Relaxed structures from a DFT study of Ta at the (10-13)[1-210] symmetric tilt grain boundary in hcp Ru

They can include metastable forms and reference structures, such as a clean host or a free molecule. Learned potentials proposed many of the starting structures, and made any amorphous part.

A bicrystal and its third vector (Ru131Ta), relaxed in r2SCAN:
132
Lattice="8.1123 0 0 4.0562 8.2173 0 0 0 26.9897" pbc="T T T"
Ru 2.029 3.549 0
Ru 4.731 3.549 0
Ru 7.436 3.549 0
Ru 4.733 7.321 0
Ru 7.436 7.318 0
Ru 10.14 7.321 0
Ru 2.027 1.07 1.256
Ru 4.733 1.07 1.256
Ru 7.436 1.07 1.258
Ru 3.38 5.487 1.335
Ru 6.084 5.484 1.334
Ru 8.789 5.484 1.334
Ru 3.38 3.081 2.323
Ru 6.083 3.081 2.326
Ru 8.789 3.081 2.326
Ru 4.732 7.54 2.62
Ru 7.436 7.541 2.619
Ru 10.14 7.54 2.62
Ru 4.733 5.098 3.577
Ru 7.436 5.099 3.576
Ru 10.139 5.098 3.577
Ru 2.029 1.345 3.842
Ru 4.731 1.345 3.842
Ru 7.436 1.345 3.843
Ru 6.084 7.101 4.821
Ru 8.788 7.101 4.821
Ru 11.492 7.104 4.817
Ru 3.38 3.337 5.003
Ru 6.084 3.336 5.004
Ru 8.788 3.336 5.004
Ru 0.676 0.894 6.034
Ru 3.38 0.888 6.04
Ru 6.084 0.894 6.034
Ru 4.73 5.329 6.226
Ru 7.436 5.329 6.232
Ru 10.142 5.329 6.226
Ru 2.027 2.887 7.25
Ru 4.733 2.887 7.25
Ru 7.436 2.888 7.253
Ru 6.083 7.326 7.449
Ru 8.788 7.326 7.449
Ru 11.492 7.327 7.442
Ru 3.38 4.885 8.475
Ru 6.085 4.879 8.467
Ru 8.787 4.879 8.467
Ru 0.674 1.113 8.662
Ru 3.38 1.108 8.661
Ru 6.086 1.113 8.662
Ru 4.729 6.878 9.637
Ru 7.436 6.869 9.65
Ru 10.143 6.879 9.637
Ru 2.028 3.123 9.901
Ru 4.731 3.123 9.901
Ru 7.436 3.113 9.917
Ru 2.018 0.686 10.855
Ru 4.741 0.686 10.855
Ru 7.436 0.667 10.877
Ru 6.071 5.134 11.132
Ru 8.801 5.134 11.132
Ru 3.38 5.126 11.168
Ru 6.089 2.705 12.143
Ru 8.783 2.705 12.143
Ru 3.38 2.724 12.152
Ru 4.745 7.136 12.235
Ru 10.126 7.136 12.235
Ru 7.436 7.183 12.216
Ru 2.038 0.879 13.495
Ru 4.722 0.879 13.495
Ru 7.436 0.899 13.495
Ru 4.694 4.652 13.495
Ru 10.178 4.652 13.495
Ta 7.436 4.767 13.495
Ru 3.38 2.724 14.838
Ru 6.089 2.705 14.848
Ru 8.783 2.705 14.848
Ru 4.746 7.136 14.755
Ru 10.127 7.136 14.755
Ru 7.436 7.183 14.774
Ru 3.38 5.126 15.823
Ru 6.071 5.134 15.858
Ru 8.801 5.134 15.858
Ru 2.019 0.686 16.135
Ru 4.741 0.686 16.136
Ru 7.436 0.667 16.113
Ru 2.029 3.123 17.089
Ru 4.731 3.123 17.089
Ru 7.436 3.113 17.073
Ru 7.436 6.869 17.341
Ru 4.729 6.879 17.353
Ru 10.143 6.879 17.353
Ru 0.674 1.113 18.328
Ru 3.38 1.108 18.329
Ru 6.086 1.113 18.328
Ru 3.38 4.886 18.516
Ru 6.085 4.879 18.523
Ru 8.787 4.879 18.523
Ru 6.084 7.326 19.542
Ru 8.788 7.326 19.542
Ru 11.492 7.327 19.548
Ru 2.027 2.887 19.74
Ru 4.733 2.887 19.74
Ru 7.436 2.888 19.737
Ru 4.73 5.329 20.764
Ru 7.436 5.329 20.758
Ru 10.142 5.329 20.764
Ru 0.676 0.894 20.956
Ru 3.38 0.888 20.95
Ru 6.084 0.894 20.956
Ru 3.38 3.337 21.987
Ru 6.084 3.336 21.987
Ru 8.788 3.336 21.987
Ru 6.084 7.101 22.17
Ru 8.788 7.101 22.17
Ru 11.492 7.104 22.173
Ru 2.029 1.345 23.148
Ru 4.731 1.345 23.148
Ru 7.436 1.345 23.148
Ru 4.733 5.098 23.413
Ru 7.436 5.099 23.414
Ru 10.139 5.098 23.413
Ru 4.732 7.54 24.371
Ru 7.436 7.541 24.371
Ru 10.14 7.54 24.371
Ru 3.38 3.081 24.668
Ru 6.083 3.081 24.664
Ru 8.789 3.081 24.664
Ru 2.027 1.07 25.734
Ru 4.733 1.07 25.734
Ru 7.436 1.07 25.732
Ru 3.38 5.487 25.655
Ru 6.084 5.484 25.657
Ru 8.789 5.484 25.657

A bicrystal and its third vector (Ru87Ta), relaxed in r2SCAN:
88
Lattice="5.4082 0 0 1.352 8.2173 0.0001 0 0.0002 27.0038" pbc="T T T"
Ru 2.027 3.547 0.001
Ru 4.733 3.549 0.002
Ru 2.029 7.319 0.001
Ru 4.734 7.32 0.001
Ru 2.029 1.072 1.256
Ru 4.734 1.072 1.257
Ru 3.381 5.485 1.333
Ru 6.085 5.485 1.335
Ru 0.678 3.082 2.327
Ru 3.381 3.081 2.328
Ru 2.029 7.54 2.619
Ru 4.733 7.54 2.62
Ru 2.03 5.099 3.578
Ru 4.733 5.099 3.577
Ru 2.029 1.346 3.843
Ru 4.733 1.344 3.843
Ru 3.382 7.103 4.819
Ru 6.085 7.102 4.817
Ru 0.677 3.337 5.005
Ru 3.381 3.336 5.002
Ru 0.677 0.896 6.035
Ru 3.382 0.889 6.043
Ru 2.029 5.33 6.223
Ru 4.732 5.33 6.232
Ru 2.028 2.887 7.249
Ru 4.734 2.89 7.255
Ru 3.383 7.331 7.446
Ru 6.082 7.327 7.446
Ru 3.383 4.885 8.466
Ru 6.083 4.881 8.463
Ru 0.675 1.113 8.663
Ru 3.381 1.113 8.668
Ru 2.031 6.892 9.634
Ru 4.731 6.866 9.653
Ru 2.028 3.124 9.895
Ru 4.733 3.121 9.92
Ru 2.016 0.686 10.865
Ru 4.745 0.685 10.865
Ru 3.361 5.138 11.136
Ru 6.101 5.136 11.132
Ru 0.677 2.707 12.144
Ru 3.379 2.701 12.145
Ru 2.027 7.13 12.242
Ru 4.732 7.178 12.227
Ru 2.033 0.881 13.503
Ru 4.723 0.896 13.503
Ru 2.028 4.675 13.504
Ta 4.731 4.749 13.503
Ru 2.027 7.13 14.764
Ru 4.732 7.178 14.78
Ru 0.677 2.707 14.862
Ru 3.378 2.701 14.862
Ru 3.361 5.138 15.871
Ru 6.101 5.136 15.875
Ru 2.016 0.687 16.142
Ru 4.744 0.686 16.142
Ru 2.027 3.124 17.112
Ru 4.732 3.122 17.086
Ru 2.031 6.892 17.372
Ru 4.73 6.867 17.354
Ru 0.675 1.113 18.344
Ru 3.38 1.114 18.338
Ru 3.383 4.885 18.541
Ru 6.082 4.881 18.543
Ru 3.382 7.331 19.561
Ru 6.082 7.327 19.561
Ru 2.028 2.887 19.758
Ru 4.734 2.891 19.752
Ru 2.029 5.331 20.784
Ru 4.732 5.331 20.775
Ru 0.676 0.896 20.972
Ru 3.382 0.89 20.964
Ru 0.677 3.337 22.002
Ru 3.381 3.337 22.005
Ru 3.382 7.104 22.188
Ru 6.084 7.102 22.19
Ru 2.028 1.346 23.164
Ru 4.733 1.344 23.164
Ru 2.03 5.099 23.429
Ru 4.732 5.099 23.43
Ru 2.028 7.541 24.387
Ru 4.732 7.54 24.387
Ru 0.677 3.083 24.68
Ru 3.381 3.082 24.679
Ru 3.381 5.486 25.674
Ru 6.085 5.486 25.672
Ru 2.028 1.072 25.751
Ru 4.733 1.073 25.75

A bicrystal and its third vector (Ru43Ta), relaxed in r2SCAN:
{"group": "Pm", "cell": {"a": 2.704, "b": 27.053, "c": 8.328, "beta": 99.34}, "sites": [["Ru", "1a", 0.4659, 0, 0.4319], ["Ru", "1a", 0.6955, 0, 0.8913], ["Ru", "1b", 0.303, 0.5, 0.106], ["Ru", "2c", 0.0475, 0.3122, 0.5951], ["Ru", "2c", 0.0626, 0.4108, 0.6253], ["Ru", "2c", 0.0839, 0.0492, 0.6679], ["Ru", "2c", 0.1823, 0.178, 0.8648], ["Ru", "2c", 0.1962, 0.2752, 0.8926], ["Ru", "2c", 0.2919, 0.4017, 0.084], ["Ru", "2c", 0.3153, 0.0464, 0.1309], ["Ru", "2c", 0.332, 0.142, 0.1643], ["Ru", "2c", 0.4258, 0.2682, 0.3518], ["Ru", "2c", 0.44, 0.3666, 0.3803], ["Ru", "2c", 0.5603, 0.1322, 0.6208], ["Ru", "2c", 0.5743, 0.23, 0.6488], ["Ru", "2c", 0.6687, 0.3566, 0.8375], ["Ru", "2c", 0.6857, 0.4526, 0.8715], ["Ru", "2c", 0.7088, 0.0968, 0.9179], ["Ru", "2c", 0.8043, 0.2234, 0.1087], ["Ru", "2c", 0.8175, 0.3204, 0.1352], ["Ru", "2c", 0.9127, 0.4488, 0.3255], ["Ru", "2c", 0.9376, 0.086, 0.3754], ["Ru", "2c", 0.953, 0.1849, 0.4062], ["Ta", "1b", 0.5371, 0.5, 0.5752]]}
